Relaxed surfaces of YNb2N4 (Cmcm)

Miller indices refer to the conventional cell with roughly a = 3.1 Å, b = 9.8 Å, c = 10.2 Å. A slab's termination, or an adsorbate's site, needn't be the most stable one. Unless it was free, the lattice is the bulk crystal's, which may come from another functional.

A (130) slab (40 N, 20 Nb and 10 Y atoms), relaxed in r2SCAN:
70
Lattice="6.9219 0 0 0 10.31 0 0 0 26.088" pbc="T T F"
N 5.246 2.578 7.6
Y 2.937 2.578 7.727
N 0.961 1.077 8.047
N 0.961 4.078 8.047
N 3.764 0.077 8.41
Nb 5.712 0.773 8.382
Nb 5.712 4.382 8.382
N 3.764 5.078 8.41
Nb 1.755 5.695 8.817
Nb 1.755 9.77 8.817
N 2.294 7.733 8.903
N 6.469 6.25 8.959
Y 4.655 7.733 9.006
N 6.469 9.215 8.959
Y 0.801 2.578 9.974
N 3.107 2.578 9.955
N 5.766 1.215 10.308
N 5.766 3.94 10.308
Nb 3.667 0.715 10.505
Nb 3.667 4.44 10.505
N 1.632 5.172 10.758
N 1.632 10.293 10.758
Nb 6.447 5.944 10.97
Nb 6.447 9.521 10.97
N 4.45 6.334 11.132
N 4.45 9.131 11.132
N 0.21 7.733 11.5
Y 2.547 7.733 11.465
N 1.021 2.578 12.296
Y 5.572 2.578 12.283
N 3.657 1.168 12.641
N 3.657 3.987 12.641
Nb 1.568 0.675 12.736
Nb 1.568 4.48 12.736
N 6.453 0 13.044
N 6.453 5.155 13.044
Nb 4.416 5.83 13.352
N 2.328 6.324 13.447
N 2.328 9.142 13.447
Nb 4.416 9.635 13.352
Y 0.412 7.733 13.805
N 4.964 7.733 13.792
Y 3.437 2.578 14.623
N 5.775 2.578 14.588
N 1.535 1.179 14.956
N 1.535 3.976 14.956
Nb 6.459 0.789 15.118
Nb 6.459 4.366 15.118
N 4.353 0.017 15.33
N 4.353 5.138 15.33
Nb 2.318 5.87 15.583
Nb 2.318 9.595 15.583
N 0.219 6.37 15.78
N 0.219 9.095 15.78
N 2.878 7.733 16.133
Y 5.184 7.733 16.114
N 6.437 1.095 17.129
Y 1.329 2.578 17.082
N 6.437 4.06 17.129
N 3.691 2.578 17.185
Nb 4.229 0.54 17.271
Nb 4.229 4.615 17.271
N 2.221 5.232 17.678
Nb 0.273 5.928 17.705
Nb 0.273 9.537 17.705
N 2.221 10.233 17.678
N 5.024 6.232 18.041
N 5.024 9.233 18.041
Y 3.048 7.733 18.361
N 0.738 7.733 18.488

A (131) slab (40 N, 20 Nb and 10 Y atoms), relaxed in r2SCAN with the first 27 atoms held:
70
Lattice="6.9219 0 0 2.1116 10.5632 0 0 0 26.3024" pbc="T T F"
N 1.643 3.781 11.232
Nb 6.538 4.406 11.635
N 4.436 4.819 11.921
Y 5.587 0.938 12.138
N 1.011 0.93 12.172
N 5.772 10.045 12.171
Nb 3.67 9.55 12.254
N 8.565 8.812 12.354
N 7.086 6.131 12.535
N 4.436 7.579 12.536
Nb 6.538 8.074 12.453
Y 2.51 6.123 12.57
N 3.66 2.242 12.787
Nb 1.558 2.655 13.072
N 6.453 3.28 13.476
Nb 4.427 3.906 13.879
N 2.325 4.319 14.165
Y 3.475 0.437 14.382
N 5.821 0.43 14.416
N 3.66 9.545 14.415
Nb 8.48 9.05 14.498
N 6.453 8.312 14.598
Nb 4.427 7.574 14.697
N 4.974 5.63 14.779
Y 7.32 5.623 14.814
N 2.325 7.079 14.78
N 1.548 1.741 15.031
N 5.221 2.02 7.558
N 0.898 0.488 7.712
Y 2.939 1.863 7.708
N 4.481 7.378 7.897
N 5.905 9.925 7.921
Nb 5.865 0.116 7.971
Y 6.651 7.601 8.008
N 8.631 8.659 8.06
Nb 3.766 9.102 8.131
N 1.019 3.269 8.341
Nb 5.665 3.566 8.719
N 3.754 4.262 8.963
Nb 1.743 4.652 9.42
N 6.542 5.309 9.544
N 5.777 0.08 9.915
N 3.124 1.443 9.902
Y 0.833 1.489 9.945
Nb 5.757 10.093 10.028
Y 4.614 6.551 10.136
N 3.759 9.317 10.136
N 2.293 6.634 10.24
Nb 1.757 8.452 10.207
N 6.568 8.093 10.27
N 5.789 2.731 10.536
Nb 3.719 3.18 10.84
Nb 6.493 2.094 15.192
N 4.358 2.776 15.716
Nb 2.391 3.568 16.224
N 7.128 3.855 16.428
Nb 6.352 8.475 16.608
N 8.524 9.031 16.559
Nb 2.349 7.155 16.759
Y 3.511 10.443 16.753
N 4.308 7.814 16.881
N 5.862 10.465 16.881
N 6.447 1.228 17.143
N 2.849 5.193 17.118
N 7.151 6.72 17.055
Y 5.16 5.212 17.166
Nb 4.206 1.87 17.508
N 2.219 2.179 17.923
Nb 7.13 2.718 18.014
N 5.276 3.23 18.57

A (001) slab (16 N, 8 Nb and 4 Y atoms), relaxed in r2SCAN with the first 14 atoms held:
28
Lattice="3.1216 0 0 1.5608 5.0979 0 0 0 34.5062" pbc="T T F"
Y 1.561 1.177 12.805
N 1.561 4.523 12.805
N 3.122 2.359 14.219
Nb 1.561 3.78 14.684
N 1.561 0 15.383
Nb 3.122 1.318 16.081
N 1.561 2.739 16.546
N 3.122 0.575 17.96
Y 3.122 3.921 17.96
N 1.561 2.739 19.374
Nb 3.122 1.318 19.839
N 1.561 0 20.538
Nb 1.561 3.78 21.236
N 3.122 2.359 21.701
N 3.122 0.481 7.711
Y 3.122 4.038 7.928
N 1.561 2.726 9.01
Nb 3.122 1.273 9.43
N 3.122 5.043 10.182
Nb 1.561 3.748 10.965
N 3.122 2.358 11.398
Y 1.561 1.165 23.084
N 1.561 4.514 23.117
N 3.122 2.374 24.494
Nb 1.561 3.882 25.077
N 1.561 0.102 25.655
Nb 3.122 1.512 26.166
N 1.561 2.698 26.759

A (110) slab (32 N, 16 Nb and 8 Y atoms), relaxed in r2SCAN:
56
Lattice="5.3315 0 0 0 10.31 0 0 0 26.9025" pbc="T T F"
N 1.629 2.578 7.445
Nb 1.245 0.733 8.22
Nb 1.245 4.422 8.22
N 2.133 6.085 8.207
N 2.133 9.38 8.207
Y 3.764 2.578 8.695
N 4.788 0.271 8.912
N 4.788 4.884 8.912
Y 0.848 7.733 9.168
N 2.197 1.211 9.884
N 2.197 3.944 9.884
Nb 3.288 5.791 9.957
Nb 3.288 9.674 9.957
N 3.946 7.733 10.071
N 4.924 2.578 10.657
Nb 0.317 0.706 10.952
Nb 0.317 4.449 10.952
N 1.337 6.294 11.138
N 1.337 9.171 11.138
Y 2.827 2.578 11.699
N 3.946 5.167 11.982
N 3.946 10.298 11.982
Y 5.056 7.733 12.186
N 1.243 1.184 12.847
N 1.243 3.971 12.847
Nb 2.204 5.883 13.029
Nb 2.204 9.582 13.029
N 2.961 7.733 13.218
N 4.047 2.578 13.684
Nb 4.803 0.728 13.874
Nb 4.803 4.427 13.874
N 0.433 6.339 14.056
N 0.433 9.126 14.056
Y 1.951 2.578 14.717
N 3.062 0.012 14.92
N 3.062 5.143 14.92
Y 4.18 7.733 15.204
N 0.339 1.139 15.764
N 0.339 4.016 15.764
Nb 1.359 5.861 15.95
Nb 1.359 9.604 15.95
N 2.083 7.733 16.245
N 3.062 2.578 16.832
Nb 3.72 0.636 16.946
Nb 3.72 4.519 16.946
N 4.811 6.366 17.018
N 4.811 9.099 17.018
Y 0.828 2.578 17.735
N 2.22 5.426 17.99
N 2.22 10.039 17.99
Y 3.243 7.733 18.208
N 4.875 0.93 18.695
N 4.875 4.225 18.695
Nb 0.431 5.888 18.682
Nb 0.431 9.577 18.682
N 0.047 7.733 19.457
